Relaxed structures: NbVO5

In NbVO5, one Nb atom in 4 was replaced by Na, Sc or Mn. All runs used one cell of 28 atoms, in which the atoms and the lattice relaxed.

Sc substituting for Nb in NbVO5 (Pnma), 1 in 4, spin-polarized, relaxed in r2SCAN:
28
Lattice="0 5.6014 0 0.0359 0 7.0407 12.0185 0 0.0612" pbc="T T T"
O 2.573 1.4 0.072
V 7.804 4.201 0.241
O 7.403 2.814 1.123
O 7.403 5.588 1.123
Sc 0.82 1.4 1.171
O 5.041 1.4 1.35
O 11.117 1.4 2.426
O 1.623 2.854 2.396
O 1.623 5.548 2.396
Nb 6.679 1.4 2.452
O 8.46 1.4 3.271
V 1.918 4.201 3.335
O 6.035 2.807 3.557
O 6.035 5.595 3.557
V 10.127 1.4 3.764
O 3.585 4.201 3.871
O 0.809 4.201 4.648
O 10.466 0.023 4.716
O 10.466 2.778 4.716
Nb 5.328 4.201 4.697
O 7.018 4.201 5.791
O 4.688 0.003 5.984
O 4.688 2.798 5.984
Nb 11.229 4.201 5.966
V 4.253 1.4 6.872
O 9.536 4.201 6.942
O 12.046 2.899 7.053
O 12.046 5.503 7.053

Sc substituting for Nb in NbVO5 (Pnma), 1 in 4, spin-polarized, relaxed in PBEsol:
28
Lattice="0 5.5977 0 0.0325 0 7.0437 12.0124 0 0.0554" pbc="T T T"
O 2.584 1.399 0.108
V 7.813 4.198 0.234
Sc 0.797 1.399 1.148
O 7.435 2.81 1.131
O 7.435 5.587 1.131
O 5.088 1.399 1.305
Nb 6.698 1.399 2.44
O 1.598 2.852 2.401
O 1.598 5.544 2.401
O 11.134 1.399 2.455
O 8.452 1.399 3.28
V 1.896 4.198 3.337
O 6.028 2.806 3.541
O 6.028 5.591 3.541
V 10.125 1.399 3.789
O 3.574 4.198 3.851
O 10.459 0.02 4.723
O 10.459 2.779 4.723
O 0.803 4.198 4.673
Nb 5.318 4.198 4.675
O 6.971 4.198 5.807
O 4.654 0.002 5.951
O 4.654 2.797 5.951
Nb 11.298 4.198 6.031
V 4.25 1.399 6.853
O 9.521 4.198 6.903
O 12.002 2.836 7.053
O 12.002 5.56 7.053

Sc substituting for Nb in NbVO5 (Pnma), 1 in 4, spin-polarized, relaxed in r2SCAN+rVV10:
28
Lattice="0 5.5907 0 0.0561 0 7.0076 11.9603 0 0.0956" pbc="T T T"
V 7.764 4.193 0.239
O 7.315 2.8 1.097
O 7.315 5.586 1.097
Sc 0.832 1.398 1.169
O 4.942 1.398 1.411
Nb 6.643 1.398 2.437
O 1.678 2.848 2.36
O 1.678 5.538 2.36
O 11.099 1.398 2.488
O 8.42 1.398 3.245
V 1.931 4.193 3.312
O 6.011 2.802 3.552
O 6.011 5.584 3.552
V 10.069 1.398 3.796
O 3.574 4.193 3.912
O 0.784 4.193 4.592
Nb 5.331 4.193 4.701
O 10.375 0.022 4.758
O 10.375 2.773 4.758
O 7.075 4.193 5.721
O 4.74 2.799 6.009
Nb 11.202 4.193 5.975
O 4.74 5.588 6.009
V 4.254 1.398 6.868
O 2.599 1.398 7.011
O 9.521 4.193 7.004
O 12.012 2.891 7.062
O 12.012 5.495 7.062

Sc substituting for Nb in NbVO5 (Pnma), 1 in 4, spin-polarized, relaxed in HSE06:
28
Lattice="0 5.5523 0 -0.0282 0 7.018 12.0915 0 -0.0488" pbc="T T T"
O 2.615 1.388 0.148
V 7.82 4.164 0.25
Sc 0.796 1.388 1.108
O 7.476 2.804 1.119
O 7.476 5.525 1.119
O 5.148 1.388 1.26
O 11.111 1.388 2.213
O 1.553 2.815 2.43
O 1.553 5.514 2.43
Nb 6.678 1.388 2.466
O 8.512 1.388 3.203
V 1.963 4.164 3.259
O 6.055 2.781 3.541
O 6.055 5.547 3.541
V 10.191 1.388 3.573
O 3.619 4.164 3.704
O 10.58 0.015 4.518
O 10.58 2.761 4.518
O 0.88 4.164 4.696
Nb 5.32 4.164 4.668
O 6.912 4.164 5.807
Nb 11.078 4.164 5.832
O 4.568 0.004 5.899
O 4.568 2.772 5.899
V 4.2 1.388 6.81
O 9.496 4.164 6.817
O -0.018 2.926 6.905
O -0.018 5.402 6.905

Mn substituting for Nb in NbVO5 (Pnma), 1 in 4, spin-polarized, relaxed in r2SCAN:
28
Lattice="0 5.4841 0 -0.0469 0 6.8602 11.73 0 -0.0803" pbc="T T T"
O 0.075 0.023 0.079
O 0.075 2.719 0.079
V 7.723 4.113 0.169
O 2.309 1.371 0.325
O 5.002 1.371 1.116
O 7.434 2.744 1.093
O 7.434 5.483 1.093
Mn 0.659 1.371 1.177
O 10.735 1.371 1.966
O 1.261 0.043 2.343
Nb 6.547 1.371 2.343
O 1.261 2.699 2.343
V 1.735 4.113 3.149
O 8.288 1.371 3.307
O 3.441 4.113 3.338
O 5.838 0 3.419
O 5.838 2.742 3.419
V 9.991 1.371 3.491
O 10.462 0.007 4.392
O 10.462 2.735 4.392
Nb 5.044 4.113 4.489
O 1.059 4.113 4.712
O 4.157 2.747 5.688
O 6.608 4.113 5.687
Nb 11.104 4.113 5.715
O 4.157 5.48 5.688
O 9.322 4.113 6.486
V 3.863 1.371 6.641

Mn substituting for Nb in NbVO5 (Pnma), 1 in 4, spin-polarized, relaxed in PBEsol:
28
Lattice="0 5.4662 0 -0.0328 0 6.8584 11.7366 0 -0.0562" pbc="T T T"
O 0.07 0.057 0.07
O 0.07 2.676 0.07
V 7.717 4.1 0.157
O 2.286 1.367 0.33
O 7.391 0.004 1.075
Mn 0.65 1.367 1.124
O 7.391 2.729 1.075
O 4.978 1.367 1.161
O 10.838 1.367 2.018
O 1.3 0.044 2.318
O 1.3 2.689 2.318
Nb 6.587 1.367 2.356
V 1.731 4.1 3.134
O 8.306 1.367 3.265
O 5.842 0.005 3.431
O 5.842 2.728 3.431
O 3.442 4.1 3.393
V 10.021 1.367 3.539
O 10.431 2.736 4.422
O 10.431 5.463 4.422
Nb 5.053 4.1 4.485
O 1.016 4.1 4.699
O 4.2 2.743 5.732
O 6.659 4.1 5.652
O 4.2 5.457 5.732
Nb 11.154 4.1 5.8
O 9.353 4.1 6.55
V 3.892 1.367 6.675

Mn substituting for Nb in NbVO5 (Pnma), 1 in 4, spin-polarized, relaxed in r2SCAN+rVV10:
28
Lattice="0 5.4752 0 -0.0613 0 6.8176 11.6708 0 -0.1048" pbc="T T T"
O 0.078 0.025 0.078
O 0.078 2.712 0.078
V 7.701 4.106 0.164
O 2.298 1.369 0.365
O 7.447 0 1.099
O 5.008 1.369 1.062
O 7.447 2.737 1.099
Mn 0.629 1.369 1.178
O 10.617 1.369 1.881
Nb 6.519 1.369 2.316
O 1.199 0.048 2.36
O 1.199 2.689 2.36
V 1.715 4.106 3.135
O 3.423 4.106 3.242
O 8.234 1.369 3.334
O 5.801 0 3.388
V 9.938 1.369 3.436
O 5.801 2.737 3.388
O 10.449 0.001 4.309
O 10.449 2.736 4.309
Nb 4.994 4.106 4.446
O 1.108 4.106 4.723
O 4.069 2.743 5.616
Nb 11.06 4.106 5.643
O 4.069 5.47 5.616
O 6.524 4.106 5.678
O 9.261 4.106 6.384
V 3.81 1.369 6.579

Mn substituting for Nb in NbVO5 (Pnma), 1 in 4, spin-polarized, relaxed in HSE06:
28
Lattice="0 5.4605 0 -0.0234 0 6.8722 11.7303 0 -0.0402" pbc="T T T"
O 0.077 2.736 0.077
O 0.077 5.455 0.077
V 7.694 4.095 0.182
O 2.321 1.365 0.281
O 7.374 2.739 1.083
O 7.374 5.452 1.083
Mn 0.718 1.365 1.201
O 4.971 1.365 1.174
O 10.822 1.365 2.07
O 1.346 0.03 2.314
O 1.346 2.7 2.314
Nb 6.539 1.365 2.377
V 1.759 4.095 3.155
O 8.303 1.365 3.252
O 5.849 0 3.445
O 5.849 2.731 3.445
V 9.99 1.365 3.535
O 3.443 4.095 3.451
O 10.405 0.019 4.46
O 10.405 2.711 4.46
Nb 5.073 4.095 4.529
O 0.985 4.095 4.654
O 6.665 4.095 5.682
O 4.242 0 5.751
O 4.242 2.73 5.751
Nb 11.071 4.095 5.758
O 9.337 4.095 6.568
V 3.914 1.365 6.687
